Relaxed point defects in KGaGe4Se10 (I-4)

Each is one defect in a periodic cell, named by the atoms that it adds and removes. Nearby atoms may have rearranged, and its site needn't be the most stable one. Unless it was free, the lattice is the bulk crystal's, which may come from another functional.

One Se vacancy (Ga3Ge12K3Se29, charge +2), relaxed in r2SCAN+rVV10:
47
Lattice="4.2251 4.2251 7.8363 -8.4502 8.4502 0 -12.6753 -4.2251 7.8363" pbc="T T T"
Se -5.043 2.073 2.766
Se -8.736 8.186 2.767
Ga -4.359 8.44 3.825
Ga -4.36 -0.042 3.875
Se -2.387 0.945 4.999
Se -12.631 4.219 5.036
Se -6.079 7.259 5.063
Se -3.506 4.398 5.178
Se -6.033 -0.864 5.355
Se -10.904 0.82 5.395
Ge -3.652 2.395 6.246
Ge -13.383 5.873 6.544
Ge -4.834 5.928 6.479
Ge -11.877 2.595 6.575
K -8.454 8.16 7.523
Se -6.651 4.97 7.626
Se 1.467 5.165 7.654
Se -3.063 7.054 7.712
Se -5.488 9.99 7.692
Se -11.827 -1.765 7.842
Se -15.272 5.159 7.796
Se -11.632 6.844 7.836
Se -10 3.247 7.88
Se -18.734 3.011 8.007
Se -13.471 1.651 8.064
K -8.568 -0.135 8.255
Se -4.473 1.744 8.284
Ge -6.152 11.847 9.002
Ge -14.281 3.548 9.235
Ge -19.71 4.835 9.198
Ge -10.956 4.996 9.18
Ge -5.717 3.575 9.269
Ge -2.766 5.754 9.592
Se -7.985 10.938 10.159
Se -16.004 2.458 10.391
Se -9.238 6.002 10.409
Se -7.253 2.404 10.531
Se -18.21 5.986 10.583
Se -12.684 4.479 10.701
Se -4.257 4.592 10.871
Ga -8.401 4.199 11.767
Se -8.413 -0.097 12.827
Se -10.269 3.123 12.82
Se -15.271 5.021 13.086
Ge -9.28 1.563 14.253
Ge -16.287 6.69 14.381
K -12.308 4.587 15.176

One Se vacancy (Ga3Ge12K3Se29, charge -2), relaxed in r2SCAN+rVV10:
47
Lattice="4.2251 4.2251 7.8363 -8.4502 8.4502 0 -12.6753 -4.2251 7.8363" pbc="T T T"
Ge -9.773 7.939 1.948
Se -5.335 1.769 2.564
Ga -4.357 -0.1 3.782
Se -4.376 4.19 4.9
Se -2.515 0.928 5.012
Se -12.504 4.294 4.996
Se -10.857 0.99 5.147
Se -6.114 7.482 5.106
Se -6.069 -0.899 5.307
Ge -3.577 2.515 6.367
Ge -5.063 5.857 6.416
Ge -11.918 2.574 6.503
Ge -13.361 5.913 6.496
Se -5.418 1.638 7.65
Se -1.733 3.094 7.737
Se -18.32 3.291 7.661
Se -3.234 6.734 7.667
K -8.01 8.766 7.746
Se -11.505 -1.66 7.755
Se -13.649 1.628 7.849
Se -15.229 5.188 7.769
Se -6.868 5.282 7.847
Se -11.573 6.838 7.789
Se -10.077 3.155 7.891
K -8.531 -0.194 8.013
Se 1.78 5.368 8.149
Se -4.965 10.212 8.273
Ge -2.63 4.894 9.029
Ge -5.957 3.444 9.086
Ge -10.964 4.984 9.143
Ge -14.324 3.489 9.166
Ge -19.665 4.781 9.221
Se -7.766 10.85 10.3
Se -17.914 6.007 10.433
Se -15.909 2.429 10.5
Se -7.509 2.375 10.472
Se -9.339 6.013 10.459
Se -4.25 4.113 10.551
Se -12.679 4.343 10.624
Ga -16.945 4.29 11.716
Ga -8.462 4.181 11.783
Se -8.64 -0.1 13.014
Se -10.229 3.228 13.07
Se -15.192 5.095 13.126
Ge -9.164 1.672 14.511
Ge -16.091 6.789 14.512
K -12.638 4.278 15.611

One Se vacancy (Ga3Ge12K3Se29, charge -1, atomic moments summing to 0.7 μB), loosely relaxed in r2SCAN+rVV10:
47
Lattice="4.2251 4.2251 7.8363 -8.4502 8.4502 0 -12.6753 -4.2251 7.8363" pbc="T T T"
Ge -9.734 7.947 1.555
Se -5.175 1.756 2.612
Se -11.518 6.651 2.693
Ga -4.174 -0.071 3.864
Ga -4.339 8.516 3.902
Se -12.631 4.167 5.026
Se -4.261 4.238 5.001
Se -2.391 0.97 5.146
Se -6.001 -0.935 5.185
Se -10.884 0.864 5.224
Se -6.114 7.501 5.203
Ge -11.948 2.485 6.526
Ge -3.487 2.556 6.463
Ge -13.374 5.89 6.454
Ge -5.011 5.898 6.492
Se -15.249 5.211 7.749
Se -11.552 6.77 7.708
Se -11.701 -1.701 7.831
Se -5.266 1.634 7.759
Se -18.439 3.248 7.751
Se -1.635 3.248 7.776
Se -3.256 6.83 7.819
K -8.164 8.768 7.839
Se -13.68 1.61 7.912
Se -10.099 3.105 7.881
Se 1.657 5.24 7.903
Se -6.838 5.251 7.855
Se -5.072 10.206 7.99
K -8.615 -0.232 8.115
Ge -5.896 3.47 9.125
Ge -10.976 4.949 9.112
Ge -2.579 4.97 9.125
Ge -14.363 3.509 9.162
Ge -19.779 4.754 9.193
Se -9.355 5.994 10.422
Se -7.467 2.391 10.473
Se -16.013 2.49 10.451
Se -4.22 4.187 10.617
Se -12.709 4.375 10.601
Se -18.222 5.984 10.579
Ga -8.475 4.182 11.755
Se -8.502 -0.02 12.848
Se -10.303 3.245 12.984
Se -15.159 5.152 12.984
Ge -9.238 1.66 14.349
Ge -16.1 6.806 14.348
K -12.664 4.225 15.627

One K vacancy (Ga3Ge12K2Se30, charge -1), loosely relaxed in r2SCAN+rVV10:
47
Lattice="4.2251 4.2251 7.8363 -8.4502 8.4502 0 -12.6753 -4.2251 7.8363" pbc="T T T"
K -4.245 4.199 0.025
Ge -10.131 7.701 1.303
Se -11.793 6.703 2.589
Se -5.22 1.837 2.656
Se -8.468 8.433 2.809
Ga -4.227 0.043 3.924
Ga -4.212 8.422 3.95
Se -12.708 4.188 5.001
Se -4.215 4.228 5.063
Se -6.038 -0.969 5.185
Se -10.9 0.885 5.206
Se -2.432 0.909 5.243
Se -6.026 7.541 5.226
Ge -11.95 2.531 6.484
Ge -3.47 2.542 6.537
Ge -13.374 5.895 6.491
Ge -4.975 5.916 6.525
Se -11.534 6.794 7.683
Se -11.614 -1.65 7.82
K -8.41 0.004 7.805
Se -13.712 1.644 7.825
Se -5.28 1.654 7.818
Se -10.106 3.133 7.84
Se -15.234 5.272 7.84
Se -3.168 6.799 7.805
Se -5.328 10.089 7.755
Se -1.656 3.117 7.945
Se -18.539 3.163 7.87
Se -6.803 5.324 7.908
Se 1.649 5.282 7.856
Ge -5.911 3.509 9.148
Ge -10.97 4.977 9.092
Ge -14.33 3.505 9.154
Ge -19.469 4.935 9.165
Ge -2.557 4.949 9.155
Se -9.343 6.002 10.404
Se -15.917 2.423 10.479
Se -7.504 2.401 10.46
Se -17.839 5.986 10.463
Se -12.649 4.287 10.603
Se -4.246 4.251 10.643
Ga -8.484 4.202 11.722
Se -8.403 0.015 12.87
Se -10.266 3.264 13.047
Se -15.083 5.203 13.04
Ge -9.174 1.668 14.355
Ge -16.186 6.776 14.38

One Ga vacancy (Ga2Ge12K3Se30, charge -3), loosely relaxed in r2SCAN+rVV10:
47
Lattice="4.2251 4.2251 7.8363 -8.4502 8.4502 0 -12.6753 -4.2251 7.8363" pbc="T T T"
K -4.346 4.185 0.168
Ge -10.281 7.656 1.381
Se -4.996 1.83 2.42
Se -11.826 6.526 2.516
Se -8.571 8.548 2.812
Ga -4.247 8.393 3.925
Se -4.468 4.016 4.996
Se -12.649 4.278 5.062
Se -6.057 7.407 5.141
Se -10.886 0.988 5.232
Se -6.153 -0.912 5.279
Se -2.513 0.679 5.377
Ge -3.475 2.395 6.471
Ge -11.944 2.612 6.545
Ge -4.981 5.779 6.461
Ge -13.454 6.038 6.468
K -8.343 -0.043 7.623
Se -11.495 6.798 7.696
Se -3.22 6.79 7.656
Se -11.564 -1.663 7.775
Se -13.727 1.639 7.823
Se -1.684 3.231 7.767
K -8.454 8.68 7.755
Se -5.228 10.125 7.797
Se -5.273 1.635 7.911
Se -10.09 3.107 7.94
Se -18.539 3.19 7.86
Se -6.818 5.287 7.896
Se 1.638 5.321 7.885
Se -15.174 5.275 7.963
Ge -11.01 4.984 9.138
Ge -2.416 5.056 9.103
Ge -14.316 3.477 9.212
Ge -5.808 3.541 9.188
Ge -19.527 4.932 9.182
Se -15.897 2.356 10.537
Se -7.449 2.482 10.503
Se -17.868 5.973 10.468
Se -9.411 6.039 10.488
Se -4.14 4.372 10.619
Se -12.607 4.157 10.685
Ga -8.444 4.252 11.764
Se -8.394 0.038 12.83
Se -15.106 5.212 12.971
Se -10.215 3.291 13.081
Ge -16.168 6.795 14.332
Ge -9.182 1.64 14.381

One Ga vacancy (Ga2Ge12K3Se30, charge -2, atomic moments summing to 0.6 μB), relaxed in r2SCAN+rVV10:
47
Lattice="4.2251 4.2251 7.8363 -8.4502 8.4502 0 -12.6753 -4.2251 7.8363" pbc="T T T"
K -4.405 4.192 0.242
Ge -10.296 7.617 1.353
Se -4.995 1.68 2.328
Se -8.578 8.44 2.804
Ga -4.263 8.412 3.916
Se -4.609 3.998 4.951
Se -12.306 4.398 5.09
Se -6.1 7.422 5.106
Se -2.978 0.569 5.219
Se -5.608 -0.681 5.256
Se -10.789 1.011 5.278
Ge -3.69 2.384 6.446
Ge -5.049 5.787 6.421
Ge -13.217 6.057 6.528
Ge -11.836 2.647 6.587
K -8.331 -0.065 7.476
Se -3.189 6.681 7.562
Se -13.735 1.744 7.715
Se -1.785 3.057 7.66
Se -11.608 -1.677 7.802
Se -18.568 3.183 7.84
Se -15.101 5.374 7.822
K -8.368 8.569 7.845
Se -5.248 10.107 7.767
Se -5.42 1.661 7.941
Se -6.838 5.333 7.93
Se 1.613 5.313 7.926
Se -11.429 6.834 7.917
Se -10.049 3.093 8.086
Ge -2.442 4.945 9.013
Ge -14.312 3.544 9.143
Ge -5.873 3.58 9.243
Ge -19.545 4.914 9.181
Ge -10.928 4.974 9.283
Se -7.671 10.731 10.292
Se -15.924 2.431 10.433
Se -17.874 5.968 10.436
Se -7.461 2.516 10.597
Se -4.104 4.311 10.603
Se -9.384 6.083 10.642
Se -12.658 4.199 10.691
Ga -8.412 4.28 11.894
Se -8.443 0.04 12.825
Se -15.114 5.187 12.973
Se -10.224 3.35 13.158
Ge -16.187 6.788 14.301
Ge -9.216 1.633 14.396

One interstitial Se atom (Ga3Ge12K3Se31, charge -2), relaxed in r2SCAN+rVV10:
49
Lattice="4.2251 4.2251 7.8363 -8.4502 8.4502 0 -12.6753 -4.2251 7.8363" pbc="T T T"
Ge -10.199 7.665 1.395
Se -4.982 1.823 2.618
Se -11.782 6.587 2.775
Se -8.466 8.273 2.878
Ga -4.248 8.367 3.919
Ga -4.194 0.02 4.012
Se -13.793 4.16 4.556
Se -4.413 4.286 5.075
Se -2.348 1.043 5.22
Se -10.869 0.71 5.308
Se -6.014 7.541 5.334
Se -5.91 -0.653 5.54
Ge -11.858 2.681 6.371
Ge -13.59 5.72 6.355
Ge -3.429 2.684 6.48
Ge -4.944 5.949 6.672
Se -11.438 6.182 7.367
Se -1.517 3.467 7.655
Se -11.602 -1.749 7.847
K -8.446 -0.224 7.818
Se -13.725 1.553 7.76
Se -3.095 6.923 7.812
Se -5.5 10.068 7.783
Se -5.031 1.69 7.933
Se -15.316 5.205 7.925
Se -10.044 2.627 8.114
Se -18.658 2.936 8.057
Se -6.735 5.307 8.091
Se 1.659 5.356 8.068
K -10.025 8.839 8.922
Ge -14.364 3.34 9.109
Ge -10.896 4.56 9.068
Ge -19.507 4.852 9.219
Ge -2.443 5.089 9.157
Ge -5.71 3.517 9.292
Se -9.359 5.728 10.401
Se -16.001 2.357 10.465
Se -17.908 5.96 10.511
Se -7.216 2.248 10.556
Se -12.689 4.181 10.571
Se -4.014 4.331 10.72
Se -11.709 9.039 11.631
Ga -8.328 4.006 11.782
Se -8.458 -0.071 12.959
Se -10.225 3.113 12.98
Se -15.18 5.132 13.088
K -12.016 6.357 13.363
Ge -9.222 1.597 14.44
Ge -16.267 6.684 14.464

One interstitial Se atom (Ga3Ge12K3Se31, charge -1, atomic moments summing to 0.6 μB), loosely relaxed in r2SCAN+rVV10:
49
Lattice="4.2251 4.2251 7.8363 -8.4502 8.4502 0 -12.6753 -4.2251 7.8363" pbc="T T T"
Ge -10.178 7.686 1.386
Se -5.005 1.847 2.629
Se -11.768 6.629 2.766
Se -8.452 8.328 2.86
Ga -4.179 0.06 3.998
Ga -4.289 8.362 3.951
Se -13.499 4.207 4.616
Se -4.434 4.295 5.089
Se -10.917 0.835 5.198
Se -2.334 1.039 5.223
Se -6.067 7.547 5.346
Se -5.929 -0.646 5.506
Ge -13.557 5.814 6.406
Ge -12.016 2.533 6.464
Ge -3.426 2.687 6.464
Ge -4.97 5.966 6.674
Se -11.413 6.244 7.359
Se -1.522 3.502 7.627
Se -11.584 -1.745 7.804
Se -13.796 1.486 7.832
Se -5.484 10.075 7.801
Se -5.026 1.675 7.92
Se -15.324 5.17 7.857
Se -3.169 6.914 7.898
K -8.397 -0.162 7.955
Se -10.11 2.703 8.026
Se -18.652 2.953 8.031
Se 1.668 5.361 8.048
Se -6.738 5.29 8.11
K -9.887 8.858 8.821
Ge -14.424 3.346 9.139
Ge -10.942 4.621 9.063
Ge -19.485 4.869 9.197
Ge -2.447 5.069 9.181
Ge -5.731 3.485 9.278
Se -9.394 5.744 10.401
Se -7.279 2.244 10.53
Se -16.033 2.347 10.492
Se -12.727 4.206 10.547
Se -17.88 5.958 10.498
Se -3.99 4.166 10.716
Se -11.435 8.896 11.685
Ga -8.384 3.996 11.753
Se -8.458 -0.088 12.952
Se -10.248 3.117 12.98
Se -15.193 5.086 13.108
K -12.039 6.22 13.372
Ge -9.216 1.592 14.421
Ge -16.266 6.669 14.458

One interstitial K atom (Ga3Ge12K4Se30, charge +1), relaxed in r2SCAN+rVV10:
49
Lattice="4.2251 4.2251 7.8363 -8.4502 8.4502 0 -12.6753 -4.2251 7.8363" pbc="T T T"
K -4.198 4.081 0.242
Ge -10.044 7.723 1.346
Se -11.67 6.653 2.638
Se -5.23 1.779 2.703
Se -8.399 8.56 2.807
Ga -4.188 -0.009 3.931
Se -4.074 4.182 5.045
Se -12.868 4.303 5.008
Se -10.868 1.094 5.051
Se -6.035 -0.898 5.222
Se -2.383 0.887 5.243
Se -5.965 7.458 5.207
Ge -11.995 2.628 6.412
Ge -4.913 5.826 6.504
Ge -3.437 2.497 6.557
Ge -13.443 5.961 6.56
K -8.581 0.16 7.435
Se -13.75 1.699 7.734
Se -10.09 3.286 7.662
Se -11.571 -1.61 7.823
Se -5.293 1.585 7.778
Se -6.813 5.171 7.764
Se 1.695 5.17 7.767
Se -11.633 6.856 7.848
K -8.26 8.426 7.79
Se -18.437 3.213 7.872
Se -3.213 6.745 7.889
Se -5.109 10.059 7.921
Se -1.638 3.076 7.981
Se -15.211 5.423 8.056
Ge -5.919 3.438 9.114
Ge -10.961 4.954 9.098
Ge -14.31 3.494 9.164
Ge -2.572 4.89 9.213
Ge -19.367 4.99 9.164
Se -7.578 2.382 10.383
Se -9.348 6.009 10.402
Se -15.872 2.413 10.508
Se -17.776 6.041 10.517
Se -12.566 4.142 10.626
Se -4.275 4.103 10.655
K -13.723 7.522 10.741
Ga -8.425 4.206 11.718
Ga -16.848 4.21 11.782
Se -8.329 -0.012 12.889
Se -10.181 3.309 13.087
Se -15.019 5.151 13.077
Ge -9.1 1.679 14.358
Ge -16.078 6.773 14.408

One interstitial Ga atom (Ga4Ge12K3Se30, charge +3), loosely relaxed in r2SCAN+rVV10:
49
Lattice="4.2251 4.2251 7.8363 -8.4502 8.4502 0 -12.6753 -4.2251 7.8363" pbc="T T T"
Ge -10.078 7.736 1.36
Se -11.759 6.733 2.631
Se -5.202 1.936 2.729
Se -8.379 8.369 2.849
Ga -4.096 0.106 3.925
Ga -4.167 8.301 3.905
Se -10.76 1.202 4.74
Se -12.82 4.401 4.844
Se -2.322 1.408 4.937
Se -4.461 4.593 5.189
Se -5.904 -0.711 5.297
Se -6.119 7.648 5.329
Ge -11.932 2.795 6.266
Ge -3.513 2.798 6.375
Ge -13.407 5.977 6.517
Ge -5.229 6.103 6.785
K -8.572 9.002 7.407
Se -5.275 1.58 7.494
Se -9.998 3.33 7.519
Se -13.555 1.684 7.609
Se -1.657 3.679 7.6
Se -18.504 3.163 7.809
Se -15.233 5.292 7.85
Se -11.583 6.86 7.754
Se -11.663 -1.687 7.89
K -16.75 0.126 7.887
Se 1.666 5.261 7.897
Se -5.299 10.085 7.865
K -8.654 -0.074 8.195
Se -6.944 5.254 8.341
Se -3.842 7.043 8.704
Ge -10.976 4.95 9.012
Ge -5.902 3.107 9.114
Ge -14.263 3.478 9.064
Ge -19.409 4.886 9.171
Ge -2.517 5.049 9.279
Ga -5.523 5.922 10.314
Se -15.797 2.315 10.428
Se -9.375 5.922 10.421
Se -12.558 4.147 10.531
Se -17.773 5.901 10.492
Se -7.388 2.13 10.596
Se -4.133 3.862 10.659
Ga -8.477 4.044 11.59
Se -8.549 -0.15 12.877
Se -10.099 3.262 13.104
Se -15.152 4.892 13.244
Ge -9.132 1.555 14.387
Ge -16.152 6.683 14.387

One interstitial Ga atom (Ga4Ge12K3Se30, charge +1), relaxed in r2SCAN+rVV10:
49
Lattice="4.2251 4.2251 7.8363 -8.4502 8.4502 0 -12.6753 -4.2251 7.8363" pbc="T T T"
Ge -10.12 7.709 1.322
Se -11.754 6.667 2.628
Se -5.197 1.841 2.662
Se -8.451 8.418 2.817
Ga -4.202 0.027 3.925
Se -12.694 4.267 4.97
Se -10.863 0.959 5.138
Se -2.392 1.087 5.124
Se -4.305 4.308 5.059
Se -6.046 7.529 5.227
Se -5.992 -0.865 5.259
Ge -11.929 2.609 6.449
Ge -3.507 2.618 6.485
Ge -13.396 5.913 6.508
Ge -4.99 5.954 6.569
K -8.522 8.609 7.591
Se -10.042 3.246 7.736
K -16.828 0.065 7.822
Se -13.624 1.643 7.805
Se -5.26 1.644 7.78
Se -18.549 3.196 7.836
Se -1.656 3.278 7.814
Se -15.251 5.241 7.818
Se 1.616 5.227 7.841
Se -11.62 6.845 7.788
Se -5.262 10.071 7.831
Se -11.693 -1.64 7.85
K -8.52 -0.073 7.934
Se -6.802 5.354 8.034
Se -3.297 6.911 7.972
Ge -14.286 3.504 9.131
Ge -10.978 4.973 9.091
Ge -5.917 3.418 9.168
Ge -19.471 4.948 9.157
Ge -2.54 4.999 9.162
Se -9.346 5.984 10.427
Ga -5.531 6.82 10.384
Se -15.883 2.423 10.457
Se -7.488 2.355 10.505
Se -17.852 5.995 10.471
Se -12.618 4.261 10.612
Se -4.237 4.234 10.661
Ga -16.877 4.201 11.751
Ga -8.48 4.172 11.753
Se -8.482 -0.026 12.864
Se -10.269 3.27 13.06
Se -15.086 5.13 13.06
Ge -16.167 6.757 14.342
Ge -9.199 1.643 14.356

One interstitial Ga atom (Ga4Ge12K3Se30, charge +2, atomic moments summing to 0.6 μB), loosely relaxed in r2SCAN+rVV10:
49
Lattice="4.2251 4.2251 7.8363 -8.4502 8.4502 0 -12.6753 -4.2251 7.8363" pbc="T T T"
Ge -10.091 7.699 1.346
Se -11.76 6.672 2.623
Se -5.191 1.871 2.667
Se -8.397 8.358 2.827
Ga -4.154 0.044 3.907
Ga -4.194 8.361 3.912
Se -12.771 4.298 4.921
Se -10.852 1.027 4.985
Se -2.373 1.282 4.987
Se -4.494 4.46 5.101
Se -5.936 -0.785 5.29
Se -6.094 7.614 5.29
Ge -11.942 2.67 6.382
Ge -3.529 2.744 6.384
Ge -13.381 5.942 6.513
Ge -5.095 6.062 6.681
K -8.558 8.876 7.451
Se -5.26 1.641 7.641
Se -10.021 3.279 7.636
Se -1.637 3.531 7.601
Se -13.612 1.664 7.737
Se -18.508 3.188 7.801
Se -11.563 6.839 7.755
Se -11.69 -1.672 7.873
K -16.831 0.07 7.927
Se 1.643 5.228 7.894
Se -15.217 5.298 7.861
Se -5.258 10.064 7.854
K -8.617 -0.045 8.095
Se -6.843 5.358 8.236
Se -3.526 7.017 8.282
Ge -14.291 3.498 9.122
Ge -10.956 4.962 9.066
Ge -5.899 3.285 9.151
Ge -19.433 4.906 9.157
Ge -2.511 5.038 9.163
Ga -5.496 6.321 10.412
Se -7.419 2.231 10.546
Se -15.85 2.355 10.459
Se -17.803 5.942 10.464
Se -9.35 5.943 10.455
Se -4.148 4.055 10.637
Se -12.579 4.203 10.569
Ga -8.504 4.073 11.684
Se -8.532 -0.095 12.875
Se -10.22 3.241 13.086
Se -15.108 5.025 13.122
Ge -9.183 1.59 14.379
Ge -16.148 6.717 14.36

One interstitial Ge atom (Ga3Ge13K3Se30, charge +2), relaxed in r2SCAN+rVV10:
49
Lattice="4.2251 4.2251 7.8363 -8.4502 8.4502 0 -12.6753 -4.2251 7.8363" pbc="T T T"
K -4.325 4.047 0.151
Ge -10.002 7.753 1.326
Se -11.617 6.645 2.619
Se -5.206 1.743 2.656
Se -8.368 8.593 2.8
Ga -4.201 -0.044 3.909
Ga -4.219 8.332 3.969
Se -10.811 1.288 4.994
Se -4.299 4.117 5.055
Se -12.854 4.449 5.095
Se -6.115 -0.86 5.224
Se -6.029 7.43 5.219
Se -2.447 0.804 5.313
Ge -11.967 2.726 6.422
Ge -4.983 5.807 6.541
Ge -3.504 2.479 6.553
Ge -13.54 6.059 6.617
K -8.584 0.347 7.4
Se -13.709 1.67 7.696
Se -10.102 3.463 7.704
Se -11.529 -1.593 7.802
Se -5.325 1.585 7.843
Se -18.4 3.247 7.776
Se 1.72 5.21 7.773
K -8.176 8.635 7.785
Se -1.672 3.137 7.897
Se -6.844 5.212 7.878
Se -3.271 6.763 7.877
Se -5.03 10.099 7.89
Se -11.952 7.03 8.195
Se -15.255 5.428 8.255
Ge -19.361 4.976 9.113
Ge -14.368 3.317 9.211
Ge -5.918 3.455 9.178
Ge -2.601 4.906 9.189
Ge -10.933 5.083 9.165
Ge -13.872 6.578 10.236
Se -7.605 2.464 10.453
Se -17.714 5.936 10.478
Se -9.409 6.149 10.523
Se -15.859 2.253 10.608
Se -4.251 4.126 10.689
Se -12.667 4.292 10.668
Ga -8.388 4.304 11.754
Se -8.348 0.064 12.822
Se -15.033 5.178 12.97
Se -10.126 3.448 13.174
Ge -16.066 6.853 14.311
Ge -9.08 1.709 14.354

One interstitial Ge atom (Ga3Ge13K3Se30, charge +1, atomic moments summing to 0.6 μB), relaxed in r2SCAN+rVV10:
49
Lattice="4.2251 4.2251 7.8363 -8.4502 8.4502 0 -12.6753 -4.2251 7.8363" pbc="T T T"
K -4.095 4.155 0.121
Ge -10.017 7.693 1.316
Se -5.098 1.736 2.584
Se -11.6 6.585 2.651
Se -8.373 8.516 2.779
Ga -4.152 -0.056 3.891
Ga -4.227 8.344 3.94
Se -10.902 1.259 5.043
Se -4.238 4.138 5.039
Se -6.067 -0.831 5.157
Se -2.393 0.831 5.272
Se -13.306 4.228 5.337
Se -6.01 7.457 5.268
Ge -3.466 2.484 6.529
Ge -4.931 5.822 6.533
Ge -12.07 2.607 6.565
Ge -13.667 6.111 6.699
K -8.543 0.474 7.415
Se -10.109 3.598 7.53
Se -11.558 -1.627 7.751
Se -5.263 1.6 7.848
Se -18.411 3.239 7.769
Se 1.693 5.187 7.802
Se -3.186 6.774 7.836
Se -5.072 10.073 7.838
Se -1.625 3.132 7.869
Se -6.795 5.2 7.86
K -8.233 8.527 7.893
Se -11.918 7.037 8.143
Se -13.297 1.38 8.166
Se -15.397 5.939 8.352
Ge -14.459 3.341 9.034
Ge -19.384 4.966 9.102
Ge -10.991 5.047 9.142
Ge -5.864 3.468 9.186
Ge -2.533 4.918 9.153
Ge -13.785 6.756 10.183
Se -7.519 2.444 10.473
Se -17.837 5.968 10.545
Se -9.384 6.078 10.452
Se -15.902 2.289 10.575
Se -12.759 4.36 10.606
Se -4.189 4.182 10.671
Ga -8.43 4.256 11.759
Se -8.385 0.023 12.811
Se -15.044 5.172 12.963
Se -10.219 3.311 13.053
Ge -9.135 1.667 14.327
Ge -16.068 6.827 14.299

Se in place of one K atom (Ga3Ge12K2Se31, charge +1), loosely relaxed in r2SCAN+rVV10:
48
Lattice="4.2251 4.2251 7.8363 -8.4502 8.4502 0 -12.6753 -4.2251 7.8363" pbc="T T T"
Se -5.085 1.888 2.597
Se -11.852 6.677 2.558
Se -8.613 8.105 2.728
Ga -4.257 8.361 3.877
Ga -4.377 0.11 4.025
Se -12.794 4.119 5.018
Se -4.005 4.211 5.058
Se -6.078 -1.038 5.206
Se -2.403 0.869 5.165
Se -6.033 7.4 5.169
Se -10.871 0.811 5.263
Ge -3.494 2.443 6.488
Ge -11.867 2.527 6.49
Ge -13.366 5.843 6.536
Ge -4.913 5.87 6.504
Se -5.513 9.986 7.466
Se -11.494 6.777 7.638
Se -9.975 3.225 7.729
Se -1.507 3.465 7.671
Se 1.59 5.214 7.722
Se -3.082 6.902 7.682
Se -11.763 -1.767 7.87
Se -18.661 3.009 7.9
Se -15.227 5.223 7.879
Se -6.708 5.222 7.886
Se -4.986 1.533 8.031
Se -13.476 1.594 7.981
K -8.665 -0.052 8.157
Ge -5.932 11.82 8.871
Ge -10.898 4.971 9.064
Se -9.436 10.093 9.116
Ge -14.226 3.503 9.179
Ge -5.788 3.478 9.174
Ge -19.591 4.798 9.16
Ge -2.594 5.188 9.197
Se -9.206 5.962 10.328
Se -15.906 2.415 10.393
Se -7.339 2.368 10.505
Se -18.076 5.909 10.541
Se -12.578 4.388 10.618
Se -4.118 4.26 10.672
Ga -8.422 4.174 11.716
Se -8.336 -0.049 12.78
Se -10.265 3.175 12.907
Se -15.115 5.088 12.975
Ge -9.192 1.586 14.233
Ge -16.223 6.672 14.28
K -12.362 4.45 15.393

Se in place of one K atom (Ga3Ge12K2Se31, charge -1), loosely relaxed in r2SCAN+rVV10:
48
Lattice="4.2251 4.2251 7.8363 -8.4502 8.4502 0 -12.6753 -4.2251 7.8363" pbc="T T T"
Ge -10.133 7.65 1.305
Se -11.716 6.567 2.646
Se -5.142 1.752 2.756
Se -8.451 8.284 2.837
Ga -4.192 -0.121 3.956
Ga -4.202 8.44 3.98
Se -2.32 1.239 5.045
Se -12.929 4.044 4.974
Se -6.029 -0.991 5.223
Se -11 0.799 5.221
Se -4.1 4.372 5.188
Se -5.974 7.593 5.332
Se -9.196 8.775 6.441
Ge -12.029 2.476 6.47
Ge -13.472 5.773 6.502
Ge -3.448 2.662 6.656
Ge -4.916 6.012 6.674
Se -11.511 6.732 7.438
Se -5.408 10.11 7.643
K -8.431 -0.038 7.849
Se -5.262 1.685 7.836
Se -10.138 3.112 7.755
Se -15.375 5.185 7.812
Se -11.668 -1.648 7.889
Se -13.705 1.591 7.929
Se -18.576 3.16 7.901
Se 1.642 5.294 7.941
Se -6.793 5.357 7.959
Se -3.148 6.885 8.014
Se -1.601 3.05 8.078
Ge -10.976 4.99 8.964
Ge -14.362 3.508 9.161
Ge -5.896 3.541 9.196
Ge -19.499 4.929 9.214
Ge -2.539 4.923 9.24
Se -9.366 5.975 10.33
Se -7.539 2.399 10.418
Se -15.914 2.426 10.528
Se -12.681 4.459 10.517
Se -17.876 5.996 10.51
Se -4.261 4.257 10.735
Ga -8.574 4.168 11.693
Se -8.386 0.064 12.889
Se -10.345 3.23 13.039
Se -15.059 5.234 13.027
Ge -9.216 1.679 14.386
Ge -16.193 6.785 14.367
K -12.69 4.24 15.642

Se in place of one K atom (Ga3Ge12K2Se31, charge -3), relaxed in r2SCAN+rVV10:
48
Lattice="4.2251 4.2251 7.8363 -8.4502 8.4502 0 -12.6753 -4.2251 7.8363" pbc="T T T"
Se -5.181 1.913 2.543
Se -11.964 6.709 2.601
Se -8.472 7.941 2.606
Ga -4.253 0.127 3.873
Se -12.399 4.242 5.029
Se -5.99 7.56 5.012
Se -5.999 -1.002 5.176
Se -2.524 1.084 5.197
Se -10.779 0.894 5.265
Se -4.797 4.208 5.298
Ge -11.77 2.562 6.548
Ge -13.227 5.93 6.486
Ge -3.696 2.548 6.616
Ge -5.244 6.09 6.691
Se -5.923 9.767 7.459
Se -18.415 3.15 7.675
Se -11.352 6.838 7.661
Se -13.567 1.644 7.816
Se -1.759 3.315 7.765
Se 1.637 5.121 7.771
Se -15.128 5.218 7.759
Se -3.263 6.89 7.793
Se -8.038 8.403 7.781
K -0.079 8.43 7.796
Se -11.716 -1.786 7.934
K -8.309 -0.09 7.902
Se -9.956 3.12 7.983
Se -5.237 1.538 8.081
Se -7.049 6.205 8.269
Ge -5.953 3.733 9.039
Ge -6.051 11.629 8.968
Ge -14.219 3.491 9.136
Ge -19.438 4.716 9.102
Ge -10.855 5.028 9.124
Ge -2.642 5.036 9.16
Se -15.786 2.363 10.441
Se -17.864 5.878 10.398
Se -7.423 2.486 10.525
Se -12.607 4.406 10.585
Se -9.412 6.048 10.646
Se -4.176 4.216 10.698
Ga -16.758 4.159 11.723
Ga -8.425 4.189 11.829
Se -8.283 0.028 12.783
Se -15.033 5.24 12.954
Se -10.225 3.316 13.177
Ge -9.166 1.554 14.303
Ge -16.319 6.69 14.416
